Relaxed point defects in MoAlO4 (C2/m)

Each is one defect in a periodic cell, named by the atoms that it adds and removes. Nearby atoms may have rearranged, and its site needn't be the most stable one. Unless it was free, the lattice is the bulk crystal's, which may come from another functional.

Al in place of one O atom (Al17Mo16O63, charge +4, atomic moments summing to 0.8 μB), loosely relaxed in r2SCAN:
96
Lattice="9.091 5.7114 -0.02 -9.091 5.7114 0.02 -0.3376 5.7114 9.0933" pbc="T T T"
Mo -0.012 1.56 0.018
Mo 0.032 4.147 0.011
Mo 0.032 7.274 0.011
Mo -0.012 9.86 0.018
O 3.618 8.621 0.835
O -0.873 5.711 0.887
O -5.476 8.514 0.858
O -0.938 11.421 0.922
O -1.109 2.874 0.996
O 3.481 5.714 0.979
O -1.111 8.546 0.996
O 1.339 4.237 1.38
O -7.747 7.111 1.393
O 1.338 7.183 1.38
O 5.819 7.165 1.357
O -3.275 9.963 1.374
O 1.344 10.02 1.372
O -3.37 4.432 1.506
O -3.377 6.987 1.506
Al -4.604 5.702 2.196
Al -2.069 5.709 2.214
Al -6.785 8.529 2.236
Al 2.309 8.602 2.212
Al -2.262 11.422 2.232
Al 2.096 5.711 2.316
Al -2.495 8.535 2.341
Al 6.595 8.597 2.319
Al 1.845 11.421 2.435
O 3.235 10.197 2.939
O -5.853 6.931 2.953
O -1.456 4.249 3.142
O -1.459 7.17 3.142
O 3.091 4.261 3.155
O 3.092 7.16 3.154
O 7.576 7.175 3.152
O -1.515 9.957 3.171
O -3.652 11.421 3.535
O 0.77 5.711 3.622
O -8.144 8.509 3.58
O 0.946 8.622 3.559
O -3.586 5.709 3.667
O -3.811 8.525 3.705
O 5.281 8.607 3.687
O 0.677 11.421 3.715
Mo -0.152 4.154 4.511
Mo 4.376 6.995 4.532
Mo -0.153 7.267 4.512
Mo -0.228 9.858 4.556
Mo -4.715 10.136 4.553
Mo -0.227 12.985 4.555
Mo -4.66 7.051 4.748
Mo 4.431 10.079 4.729
O -1.069 5.71 5.435
O 3.399 8.612 5.436
O -1.155 11.421 5.436
O 3.282 5.711 5.527
O -5.693 8.517 5.454
O -1.265 8.531 5.534
O 7.829 8.602 5.512
O 3.23 11.421 5.548
O 1.134 7.18 5.897
O -7.957 9.952 5.915
O -3.43 9.983 5.931
O 1.081 9.986 5.946
O -3.427 12.86 5.928
O 1.079 12.856 5.946
O -3.378 7.088 6.004
O 5.713 10.045 5.986
Al 2.026 8.6 6.733
Al -2.311 5.711 6.827
Al 1.806 5.71 6.797
Al -7.066 8.531 6.752
Al -2.423 11.422 6.792
Al -2.523 8.611 6.888
Al 1.867 11.422 6.859
Al -2.518 14.233 6.883
O 2.816 7.061 7.699
O -1.637 7.175 7.733
O -1.602 10 7.71
O 2.937 9.966 7.706
O 7.453 9.957 7.714
O -6.278 10.068 7.714
O -1.6 12.845 7.709
O 2.935 12.875 7.703
O 0.751 8.545 8.106
O -3.829 11.429 8.086
O 5.306 11.426 8.099
O 0.75 14.298 8.104
O 0.536 5.71 8.171
O -3.852 8.641 8.2
O 0.639 11.422 8.231
O -3.851 14.201 8.191
Mo -4.944 10.023 8.92
Mo -4.944 12.844 8.93
Mo 4.214 10.148 9.074
Mo 4.212 12.712 9.076

Al in place of one O atom (Al17Mo16O63, charge +6, atomic moments summing to 0.6 μB), loosely relaxed in r2SCAN:
96
Lattice="9.091 5.7114 -0.02 -9.091 5.7114 0.02 -0.3376 5.7114 9.0933" pbc="T T T"
Mo -0.004 4.151 0.021
Mo 4.506 4.435 0.01
Mo 4.509 6.977 0.007
Mo -0.004 7.272 0.021
O -5.411 5.709 0.827
O -0.892 5.712 0.932
O 8.148 5.712 0.852
O -1.051 2.828 1.028
O 3.456 5.709 1.015
O -5.492 8.455 0.976
O -1.05 8.595 1.028
O 3.593 8.677 0.962
O -3.2 4.304 1.284
O -3.199 7.12 1.286
O 5.817 7.163 1.323
O -3.272 9.972 1.344
O 1.352 10.008 1.336
O 1.32 4.238 1.374
O -7.738 7.126 1.354
O 1.318 7.184 1.376
Al -6.759 5.712 1.933
Al 6.788 5.711 2.116
Al -2.269 5.712 2.167
Al 2.049 5.711 2.329
Al -6.908 8.529 2.327
Al -2.452 8.518 2.271
Al 2.176 8.605 2.313
Al 6.639 8.616 2.251
O 7.592 7.096 3.125
O -1.499 10.038 3.146
O -1.523 4.258 3.189
O 3.037 4.257 3.178
O -1.524 7.165 3.19
O 3.036 7.167 3.178
O -6.272 6.932 3.323
O 2.817 10.202 3.303
O -3.678 5.711 3.445
O 0.797 2.831 3.549
O 5.416 5.712 3.481
O 0.724 5.711 3.628
O -3.802 8.516 3.59
O 0.793 8.592 3.552
O 5.288 8.62 3.569
Mo -0.189 4.191 4.531
Mo 4.357 7.003 4.519
Mo -0.192 7.23 4.533
Mo -0.377 9.832 4.549
Mo -4.733 10.132 4.538
Al 2.017 11.423 4.506
Mo -0.375 13.014 4.545
Mo -4.542 7.052 4.611
Mo 4.55 10.084 4.592
O -5.605 8.522 5.433
O 3.485 8.613 5.411
O -1.084 5.71 5.47
O 3.296 5.712 5.523
O -1.163 11.423 5.487
O -1.253 8.547 5.614
O 7.842 8.586 5.593
O 3.405 11.423 5.624
O 1.244 10.145 5.722
O 1.244 12.701 5.724
O 1.147 7.189 5.87
O -7.943 9.944 5.891
O -3.423 9.99 5.913
O 5.747 10.05 5.93
O -3.421 12.856 5.911
O -3.345 7.083 5.95
Al -6.991 8.564 6.711
Al 2.1 8.571 6.692
Al -2.342 5.711 6.838
Al 1.906 5.713 6.843
Al -2.497 11.423 6.834
Al -2.569 8.602 6.898
Al -2.566 14.244 6.896
Al 1.901 11.423 7.05
O 2.886 7.14 7.683
O -1.676 7.173 7.742
O -6.203 9.998 7.704
O 7.417 9.961 7.721
O -1.715 10.001 7.773
O 2.865 9.975 7.752
O -1.714 12.845 7.772
O 2.866 12.872 7.753
O 0.692 8.599 8.007
O 0.694 14.248 8.01
O -3.969 8.559 8.129
O 5.124 8.575 8.107
O 5.227 11.419 8.096
O 0.578 5.712 8.157
O -3.987 11.424 8.165
O 0.557 11.423 8.214
Mo -4.874 9.891 9.038
Mo -4.86 12.942 9.025
Mo -0.332 7.271 9.066
Mo -0.332 15.576 9.066

Mo in place of one Al atom (Al15Mo17O64, charge +1, atomic moments summing to 1.9 μB), loosely relaxed in r2SCAN:
96
Lattice="9.091 5.7114 -0.02 -9.091 5.7114 0.02 -0.3376 5.7114 9.0933" pbc="T T T"
O 3.636 2.869 0.879
O -0.92 5.709 0.901
O 3.635 8.554 0.88
O -0.892 11.43 0.915
O -1.066 2.854 1.016
O -5.589 5.717 0.995
O 3.469 5.711 1
O -1.08 8.557 1.007
O 1.3 9.874 1.346
O -3.225 4.299 1.372
O 1.317 4.27 1.371
O -3.228 7.117 1.371
O 1.316 7.14 1.371
O 5.869 7.118 1.353
O -7.754 7.231 1.37
O -3.222 10.018 1.374
Al 2.306 2.918 2.212
Al -2.261 5.711 2.212
Al 2.298 8.498 2.204
Al -2.251 11.423 2.218
Al 2.085 5.708 2.319
Al -2.462 8.561 2.322
Al 6.633 8.57 2.305
Mo 2.09 11.414 2.365
O 3.071 9.92 3.144
O -1.491 4.269 3.183
O 3.066 4.325 3.172
O 3.067 7.101 3.171
O -5.998 7.236 3.201
O -1.495 7.152 3.184
O 7.614 7.154 3.165
O -1.473 9.984 3.18
O -3.658 5.701 3.523
O 0.885 8.554 3.546
O -3.629 11.421 3.547
O 0.749 5.711 3.642
O -8.203 8.575 3.567
O 5.308 8.576 3.637
O -3.775 8.567 3.665
O 0.722 11.429 3.679
Mo -0.172 4.168 4.549
Mo 4.383 6.999 4.534
Mo -0.174 7.249 4.546
Mo -4.675 7.006 4.592
Mo -0.214 9.831 4.583
Mo -4.71 10.123 4.559
Mo 4.437 10.121 4.591
Mo -0.212 13.012 4.584
O 3.46 8.582 5.435
O -1.101 5.71 5.468
O 3.303 5.71 5.547
O -5.617 8.569 5.477
O -1.108 11.421 5.469
O 3.275 11.418 5.508
O -1.272 8.543 5.568
O 7.825 8.591 5.556
O -3.392 7.116 5.94
O 1.14 7.161 5.917
O -7.949 9.975 5.938
O -3.397 10.022 5.927
O 1.132 9.978 5.906
O 5.7 10.019 5.923
O -3.404 12.841 5.924
O 1.135 12.871 5.912
Al -2.409 5.716 6.793
Al -6.964 8.569 6.784
Al 2.125 8.569 6.759
Al -2.424 11.423 6.77
Al 1.919 5.712 6.868
Al -2.638 8.591 6.88
Al 1.911 11.424 6.859
Al -2.622 14.256 6.896
O 2.897 7.121 7.704
O -1.66 7.167 7.718
O -6.197 10.021 7.733
O -1.648 9.967 7.725
O 2.902 10.024 7.696
O 7.425 9.975 7.698
O 2.902 12.821 7.698
O -1.648 12.868 7.722
O 0.743 8.571 8.078
O -3.781 11.424 8.072
O 5.294 11.424 8.065
O 0.738 14.269 8.074
O 0.586 5.716 8.194
O -3.955 8.564 8.179
O 5.141 8.573 8.163
O 0.581 11.421 8.181
Mo -0.367 7.28 9.053
Mo -0.334 9.874 9.088
Mo -4.853 10.117 9.075
Mo 4.208 10.131 9.08
Mo -4.857 12.729 9.068
Mo 4.207 12.715 9.081
Mo -0.34 12.977 9.091
Mo -0.356 15.565 9.061

Mo in place of one Al atom (Al15Mo17O64, charge +3), loosely relaxed in r2SCAN:
96
Lattice="9.091 5.7114 -0.02 -9.091 5.7114 0.02 -0.3376 5.7114 9.0933" pbc="T T T"
Mo 4.542 4.423 -0.008
Mo 4.542 7.005 -0.007
O -0.909 5.71 0.902
O -5.46 8.564 0.918
O 3.631 8.57 0.898
O -0.892 11.422 0.902
O -1.046 2.836 1.023
O -5.594 5.71 0.97
O 3.465 5.712 1.003
O -1.046 8.585 1.023
O -3.218 4.299 1.358
O 1.315 4.258 1.368
O -3.218 7.12 1.359
O 5.87 7.121 1.357
O -7.748 7.164 1.394
O 1.315 7.166 1.369
O -3.222 10.011 1.377
O 1.344 9.97 1.372
Al 2.307 2.924 2.216
Al -2.258 5.711 2.21
Al 2.307 8.503 2.216
Al -2.256 11.422 2.218
Al 2.087 5.713 2.31
Al -2.454 8.562 2.324
Al 6.636 8.571 2.305
Mo 2.033 11.426 2.352
O 3.057 10.042 3.147
O -1.489 4.269 3.185
O 3.066 4.309 3.172
O -6.034 7.093 3.164
O 3.067 7.117 3.172
O 7.626 7.138 3.172
O -1.489 7.153 3.186
O -1.466 9.994 3.191
O -3.67 5.711 3.525
O -3.639 11.422 3.543
O 0.755 5.712 3.634
O -3.796 8.539 3.649
O -8.193 8.564 3.569
O 0.897 8.57 3.55
O 5.296 8.595 3.63
O 0.731 11.42 3.643
Mo -0.163 4.177 4.541
Mo 4.379 7.001 4.53
Mo -0.164 7.246 4.542
Mo -4.711 10.132 4.55
Mo -0.235 9.807 4.607
Mo 4.475 10.112 4.628
Mo -0.234 13.04 4.606
Mo -4.613 7.021 4.652
O -5.637 8.529 5.437
O 3.454 8.604 5.417
O -1.093 5.711 5.474
O 3.303 5.711 5.533
O -1.115 11.423 5.472
O 3.3 11.422 5.511
O -1.273 8.531 5.58
O 7.819 8.603 5.559
O 1.141 7.16 5.918
O -7.949 9.972 5.938
O -3.413 10.006 5.917
O 1.127 9.991 5.9
O 5.72 10.024 5.943
O -3.412 12.839 5.915
O 1.127 12.852 5.899
O -3.369 7.109 5.964
Al -2.417 5.709 6.782
Al -6.963 8.566 6.779
Al 2.128 8.567 6.758
Al -2.429 11.424 6.779
Al 1.932 5.711 6.865
Al -2.642 8.619 6.891
Al 1.92 11.422 6.861
Al -2.642 14.227 6.89
O 2.91 7.12 7.7
O -1.674 7.164 7.708
O -6.18 10.012 7.72
O -1.65 9.97 7.729
O 2.901 10.018 7.703
O 7.419 9.97 7.689
O 2.901 12.825 7.701
O -1.65 12.877 7.729
O 0.745 8.554 8.088
O -3.791 11.423 8.071
O 5.3 11.424 8.077
O 0.745 14.288 8.087
O -3.955 8.556 8.184
O 5.136 8.579 8.164
O -8.502 11.423 8.228
O 0.583 11.422 8.187
Mo -0.417 7.278 9
Mo -0.413 15.563 9.004
Mo -0.333 9.875 9.089
Mo -4.852 10.108 9.071
Mo -4.852 12.742 9.072
Mo -0.333 12.967 9.089

Mo in place of one Al atom (Al15Mo17O64, charge -1), loosely relaxed in r2SCAN:
96
Lattice="9.091 5.7114 -0.02 -9.091 5.7114 0.02 -0.3376 5.7114 9.0933" pbc="T T T"
O 3.623 2.861 0.876
O -0.926 5.711 0.894
O 3.624 8.562 0.879
O -0.912 11.424 0.914
O -1.071 2.853 1.012
O 3.469 5.711 0.993
O -1.072 8.57 1.012
O -5.527 5.716 1.089
O -3.208 4.296 1.378
O 1.303 4.287 1.355
O -3.206 7.125 1.377
O 1.302 7.13 1.355
O 5.867 7.117 1.354
O -7.765 7.175 1.391
O -3.224 10.018 1.376
O 1.326 9.951 1.367
Al 2.272 2.946 2.174
Al -2.257 5.712 2.219
Al 2.269 8.47 2.171
Al -2.259 11.424 2.229
Al 2.077 5.709 2.317
Al -2.468 8.564 2.33
Al 6.624 8.571 2.312
Mo 2.269 11.416 2.489
O -1.48 4.26 3.17
O 3.052 4.338 3.155
O 3.051 7.084 3.155
O -1.482 7.166 3.173
O 7.614 7.154 3.152
O -6.039 7.327 3.175
O 3.043 9.803 3.153
O -1.474 9.984 3.174
O 0.886 2.867 3.518
O -3.605 5.712 3.52
O 0.881 8.551 3.518
O -3.637 11.423 3.542
O 0.746 5.71 3.639
O 5.306 8.565 3.631
O -3.781 8.573 3.652
O 0.796 11.427 3.713
Mo -0.175 4.153 4.549
Mo 4.372 7.024 4.528
Mo -0.176 7.259 4.549
Mo -4.719 10.108 4.548
Mo -4.696 6.96 4.581
Mo -0.195 9.83 4.571
Mo 4.397 10.173 4.564
Mo -0.193 13.012 4.568
O -1.102 5.709 5.463
O 3.295 5.711 5.538
O -5.633 8.571 5.473
O 3.454 8.565 5.451
O 7.816 8.584 5.549
O -1.103 11.42 5.466
O -1.275 8.547 5.567
O 3.261 11.422 5.592
O -3.399 7.111 5.936
O 1.14 7.162 5.923
O -7.95 9.974 5.943
O -3.4 10.025 5.921
O 1.134 9.959 5.93
O 5.69 10.023 5.916
O -3.401 12.823 5.919
O 1.134 12.889 5.936
Al -2.431 11.422 6.744
Al -2.422 5.711 6.777
Al -6.96 8.576 6.783
Al 2.132 8.559 6.763
Al 6.447 8.561 6.841
Al 1.921 5.712 6.862
Al -2.647 8.574 6.859
Al 1.906 11.425 6.867
O 2.879 7.109 7.71
O -1.651 7.159 7.721
O -6.211 10.026 7.734
O -1.648 9.966 7.708
O 2.892 10.017 7.718
O 7.437 9.975 7.699
O 2.894 12.832 7.718
O -1.648 12.876 7.707
O 0.748 8.568 8.091
O -3.758 11.423 8.066
O 5.299 11.422 8.072
O 0.747 14.279 8.092
O 0.579 5.713 8.186
O -3.944 8.564 8.175
O 5.147 8.572 8.155
O 0.574 11.424 8.175
Mo -0.351 7.275 9.078
Mo -0.356 9.869 9.071
Mo -4.851 10.14 9.073
Mo 4.21 10.121 9.075
Mo -4.852 12.705 9.07
Mo 4.209 12.724 9.076
Mo -0.359 12.983 9.072
Mo -0.349 15.576 9.078

Mo in place of one Al atom (Al15Mo17O64, charge +2, atomic moments summing to 1 μB), loosely relaxed in r2SCAN:
96
Lattice="9.091 5.7114 -0.02 -9.091 5.7114 0.02 -0.3376 5.7114 9.0933" pbc="T T T"
O 3.637 2.868 0.882
O -0.916 5.711 0.901
O 3.637 8.554 0.883
O -0.881 11.422 0.915
O -1.061 2.85 1.018
O -5.604 5.711 0.984
O 3.471 5.712 0.998
O -1.061 8.572 1.018
O 1.338 9.901 1.349
O -3.228 4.302 1.364
O 1.316 4.272 1.369
O -3.228 7.12 1.363
O 5.873 7.117 1.354
O -7.753 7.234 1.37
O 1.316 7.15 1.37
O -3.219 10.016 1.374
Al 2.304 2.915 2.21
Al -2.258 5.711 2.209
Al 2.304 8.507 2.21
Al -2.25 11.422 2.213
Al 2.091 5.711 2.314
Al -2.457 8.563 2.322
Al 6.634 8.571 2.301
Mo 2.045 11.423 2.386
O 3.079 9.952 3.145
O -1.491 4.269 3.183
O 3.067 4.315 3.172
O 3.067 7.108 3.171
O 7.626 7.141 3.169
O -6.01 7.182 3.163
O -1.492 7.154 3.184
O -1.464 9.993 3.188
O -3.661 5.711 3.52
O -3.63 11.423 3.546
O 0.753 5.711 3.637
O -8.208 8.578 3.577
O 0.882 8.556 3.556
O 5.311 8.579 3.638
O 0.73 11.423 3.644
O -3.78 8.556 3.657
Mo -0.171 4.183 4.546
Mo 4.382 7.004 4.532
Mo -0.171 7.239 4.546
Mo -4.642 7.016 4.617
Mo -0.234 9.81 4.602
Mo -4.708 10.131 4.552
Mo 4.449 10.119 4.597
Mo -0.233 13.035 4.602
O -5.631 8.543 5.449
O 3.46 8.59 5.429
O -1.1 5.711 5.475
O 3.303 5.712 5.541
O -1.117 11.422 5.471
O 3.285 11.423 5.5
O -1.273 8.533 5.58
O 7.818 8.601 5.56
O 1.141 7.161 5.917
O -7.95 9.972 5.937
O -3.409 10.007 5.925
O 1.128 9.992 5.893
O 5.706 10.023 5.932
O -3.408 12.838 5.924
O 1.128 12.853 5.894
O -3.384 7.11 5.951
Al -2.412 5.711 6.798
Al -6.963 8.566 6.776
Al 2.128 8.568 6.756
Al -2.431 11.423 6.78
Al 1.924 5.711 6.867
Al -2.635 8.599 6.897
Al 1.918 11.423 6.858
Al -2.635 14.247 6.896
O 2.904 7.121 7.705
O -1.663 7.162 7.724
O -6.188 10.013 7.725
O -1.652 9.972 7.729
O 2.9 10.023 7.694
O 7.429 9.973 7.703
O 2.901 12.823 7.694
O -1.652 12.874 7.729
O 0.74 8.571 8.071
O -3.794 11.423 8.076
O 5.294 11.423 8.073
O 0.74 14.273 8.071
O -3.957 8.563 8.185
O 5.135 8.571 8.165
O -8.499 11.423 8.22
O 0.58 11.423 8.181
Mo -0.371 7.282 9.043
Mo -0.371 15.561 9.044
Mo -0.333 9.871 9.09
Mo -4.861 10.111 9.076
Mo 4.206 10.125 9.082
Mo -4.861 12.735 9.077
Mo 4.206 12.721 9.082
Mo -0.332 12.972 9.09

Mo in place of one Al atom (Al15Mo17O64, charge +4, atomic moments summing to 0.9 μB), loosely relaxed in r2SCAN:
96
Lattice="9.091 5.7114 -0.02 -9.091 5.7114 0.02 -0.3376 5.7114 9.0933" pbc="T T T"
Mo 4.542 4.435 -0.007
Mo 4.541 6.99 -0.006
O -5.535 5.711 0.921
O -0.904 5.711 0.905
O -5.466 8.55 0.926
O 3.626 8.584 0.906
O -0.898 11.422 0.901
O -1.042 2.835 1.026
O 3.47 5.712 0.999
O -1.042 8.587 1.027
O 5.859 7.136 1.346
O -3.215 4.302 1.358
O 1.322 4.255 1.367
O -3.215 7.119 1.357
O -7.731 7.16 1.381
O 1.321 7.168 1.367
O -3.233 9.997 1.367
O 1.361 9.974 1.36
Al 2.282 2.917 2.24
Al -2.255 5.711 2.212
Al 2.283 8.506 2.24
Al -2.251 11.423 2.223
Al 2.079 5.711 2.316
Al -2.442 8.56 2.338
Al 6.649 8.574 2.318
Mo 2.039 11.423 2.342
O 3.067 10.048 3.134
O -1.487 4.27 3.187
O 3.066 4.306 3.167
O -6.023 7.086 3.152
O 3.067 7.117 3.166
O 7.623 7.138 3.17
O -1.488 7.153 3.188
O -1.467 9.996 3.189
O -3.666 5.711 3.53
O -3.643 11.422 3.536
O 0.756 5.712 3.633
O -8.198 8.561 3.574
O 0.893 8.572 3.553
O 5.3 8.593 3.635
O 0.745 11.423 3.624
O -3.792 8.541 3.654
Mo -0.162 4.183 4.54
Mo 4.378 7.003 4.526
Mo -0.161 7.239 4.54
Mo -4.713 10.131 4.546
Mo -4.616 7.021 4.648
Mo -0.231 9.817 4.604
Mo 4.475 10.114 4.628
Mo -0.23 13.028 4.603
O -5.638 8.53 5.435
O 3.453 8.603 5.415
O -1.092 5.711 5.474
O 3.301 5.712 5.528
O -1.116 11.422 5.476
O 3.305 11.423 5.522
O -1.267 8.538 5.575
O 7.824 8.597 5.555
O 1.14 7.16 5.916
O -7.95 9.973 5.936
O -3.421 10.014 5.93
O 1.132 9.993 5.899
O 5.719 10.021 5.949
O -3.42 12.83 5.93
O 1.131 12.851 5.9
O -3.372 7.112 5.967
Al 2.118 8.564 6.745
Al -2.41 5.711 6.773
Al -6.973 8.57 6.765
Al -2.443 11.423 6.791
Al 1.929 5.711 6.862
Al -2.621 8.621 6.868
Al 1.914 11.423 6.856
Al -2.621 14.223 6.867
O 2.91 7.117 7.7
O -1.681 7.167 7.71
O -6.182 10.016 7.72
O -1.666 9.977 7.738
O 2.91 10.004 7.715
O 7.411 9.967 7.69
O 2.911 12.842 7.714
O -1.667 12.869 7.738
O 0.74 8.557 8.083
O -3.856 11.422 8.136
O 5.293 11.423 8.082
O 0.74 14.288 8.083
O 0.582 5.711 8.203
O -3.951 8.569 8.179
O 5.14 8.566 8.158
O 0.587 11.422 8.188
Mo -0.415 7.278 9.001
Mo -0.415 15.566 9.001
Mo -0.332 9.877 9.092
Mo -4.858 10.012 9.078
Mo -4.859 12.837 9.079
Mo -0.332 12.968 9.091

Mo in place of one O atom (Al16Mo17O63, charge +2), loosely relaxed in r2SCAN:
96
Lattice="9.091 5.7114 -0.02 -9.091 5.7114 0.02 -0.3376 5.7114 9.0933" pbc="T T T"
Mo -0.05 4.144 0.016
Mo 4.554 4.408 0.032
Mo 4.553 7.017 0.033
Mo -0.05 7.277 0.016
O -0.93 5.711 0.945
O 8.158 5.71 0.871
O 3.652 8.593 0.94
O -1.092 2.838 1.03
O -5.546 5.712 0.964
O 3.472 5.712 1.036
O -5.439 8.54 0.961
O -1.091 8.584 1.03
O -7.795 7.186 1.34
O 1.297 9.948 1.318
O -3.212 4.326 1.357
O 1.301 4.262 1.355
O -3.211 7.096 1.356
O 5.868 7.139 1.371
O 1.3 7.16 1.356
O -3.224 9.994 1.391
Al -6.986 5.711 1.924
Al 6.797 5.71 2.138
Al 2.248 2.868 2.193
Al 2.248 8.553 2.192
Al -2.27 5.711 2.257
Al 2.063 5.711 2.318
Al -2.496 8.522 2.319
Al 6.595 8.612 2.298
O 7.631 7.101 3.125
O -1.464 10.03 3.146
O -1.513 4.249 3.22
O 3.031 4.29 3.176
O -6.192 7.053 3.198
O 3.032 7.133 3.175
O -1.512 7.173 3.22
O 2.9 10.08 3.175
O 0.869 2.851 3.536
O -3.703 5.711 3.524
O 5.454 5.711 3.494
O 0.869 8.574 3.535
O 0.735 5.712 3.637
O -3.814 8.569 3.615
O 5.278 8.565 3.596
Mo 4.378 7.015 4.505
Mo -0.289 9.856 4.498
Mo -4.714 10.119 4.525
Mo 2.154 11.42 4.532
Mo -0.289 12.993 4.499
Mo -0.161 4.167 4.563
Mo -4.695 6.995 4.622
Mo -0.161 7.26 4.563
Mo 4.395 10.14 4.602
O -1.062 5.712 5.481
O 3.319 5.711 5.535
O -5.621 8.542 5.478
O 3.47 8.591 5.457
O -1.086 11.424 5.467
O -1.163 14.263 5.649
O -1.161 8.585 5.651
O 1.295 10.089 5.837
O 1.294 12.754 5.834
O -3.303 7.145 5.91
O 1.175 7.177 5.903
O -7.916 9.955 5.923
O -3.387 10.011 5.893
O 5.786 9.99 5.892
O -3.387 12.834 5.893
O 3.563 11.423 5.961
Al -2.459 5.711 6.75
Al -6.954 8.58 6.804
Al 2.137 8.554 6.785
Al 6.453 8.551 6.843
Al -2.449 11.423 6.764
Al 1.939 5.711 6.861
Al -2.637 8.584 6.863
Al 1.951 11.422 7.181
O -1.686 7.148 7.728
O 2.893 7.115 7.723
O -6.199 10.019 7.744
O -1.684 9.987 7.745
O 7.406 9.987 7.707
O -1.685 12.86 7.746
O 2.836 9.959 7.828
O 2.836 12.886 7.826
O 0.683 8.588 8.032
O -3.803 11.423 8.044
O 0.683 14.255 8.032
O 5.257 11.423 8.085
O 0.577 5.711 8.172
O -3.964 8.549 8.183
O 5.127 8.586 8.163
O 0.523 11.422 8.222
Mo -0.394 7.278 9.03
Mo -0.394 15.566 9.03
Mo -4.839 10.106 9.066
Mo -4.839 12.741 9.067

Mo in place of one O atom (Al16Mo17O63, charge +4, atomic moments summing to 1.7 μB), loosely relaxed in r2SCAN:
96
Lattice="9.091 5.7114 -0.02 -9.091 5.7114 0.02 -0.3376 5.7114 9.0933" pbc="T T T"
Mo -0.001 4.18 0.009
Mo -0.001 7.245 0.009
Mo -4.376 4.297 0.089
Mo -6.503 5.71 0.063
Mo -4.377 7.125 0.089
O -0.909 5.711 0.941
O -5.409 8.542 0.934
O 3.682 8.59 0.913
O -0.886 11.423 0.933
O 3.486 5.711 0.984
O -1.052 2.835 1.064
O -1.052 8.589 1.063
O 1.518 10.13 1.244
O -7.574 7 1.259
O 5.874 7.142 1.317
O -3.217 9.991 1.337
O 1.334 4.217 1.355
O 1.333 7.202 1.355
O -3.186 4.318 1.46
O -3.185 7.103 1.459
Al 2.315 8.574 2.236
Al -2.265 11.422 2.24
Al -2.212 5.711 2.3
Al 2.093 5.711 2.31
Al -6.776 8.558 2.256
Al 6.643 8.527 2.37
Al -2.448 8.606 2.389
Al 2.005 11.421 2.661
O -1.482 4.243 3.188
O 3.054 4.295 3.164
O -6.023 7.089 3.172
O 3.055 7.126 3.164
O 7.575 7.138 3.194
O -1.482 7.179 3.189
O -1.515 9.995 3.214
O 3.068 10.043 3.155
O 5.42 5.711 3.476
O -8.217 8.507 3.515
O 0.874 8.624 3.495
O -3.619 5.711 3.584
O 0.754 5.71 3.623
O -3.807 8.556 3.649
O 5.284 8.577 3.63
O 0.65 11.422 3.712
Mo -0.173 4.144 4.503
Mo 4.38 7.015 4.514
Mo -0.173 7.275 4.503
Mo -4.711 10.119 4.534
Mo -4.7 7.013 4.591
Mo -0.213 9.856 4.593
Mo 4.391 10.121 4.571
Mo -0.212 12.987 4.593
O -1.053 5.71 5.455
O 3.311 5.711 5.516
O -5.622 8.56 5.484
O 3.47 8.572 5.465
O -1.104 11.421 5.505
O -1.249 8.538 5.573
O 7.843 8.594 5.553
O 3.294 11.422 5.561
O -3.382 7.116 5.922
O 1.167 7.223 5.859
O -7.923 9.909 5.878
O -3.4 10.039 5.903
O 1.128 9.977 5.931
O 5.708 10.015 5.903
O -3.399 12.803 5.903
O 1.128 12.867 5.931
Al 1.839 5.71 6.543
Al -2.441 5.71 6.696
Al 6.448 8.523 6.786
Al -6.991 8.551 6.772
Al -2.644 8.608 6.806
Al 2.1 8.581 6.753
Al -2.441 11.421 6.79
Al 1.901 11.422 6.866
O -1.685 7.144 7.72
O 2.877 9.993 7.737
O 7.405 9.987 7.7
O 2.878 12.851 7.737
O 2.798 7.044 7.775
O -1.676 9.952 7.754
O -6.293 10.089 7.795
O -1.675 12.891 7.754
O 0.524 5.71 8.032
O 5.287 11.422 8.048
O -3.991 8.571 8.084
O 0.705 8.551 8.103
O 5.101 8.562 8.064
O -3.806 11.421 8.145
O 0.705 14.295 8.102
O 0.57 11.422 8.199
Mo -0.473 7.308 9.035
Mo -0.471 15.54 9.034
Mo 4.214 10.142 9.058
Mo 4.213 12.702 9.059
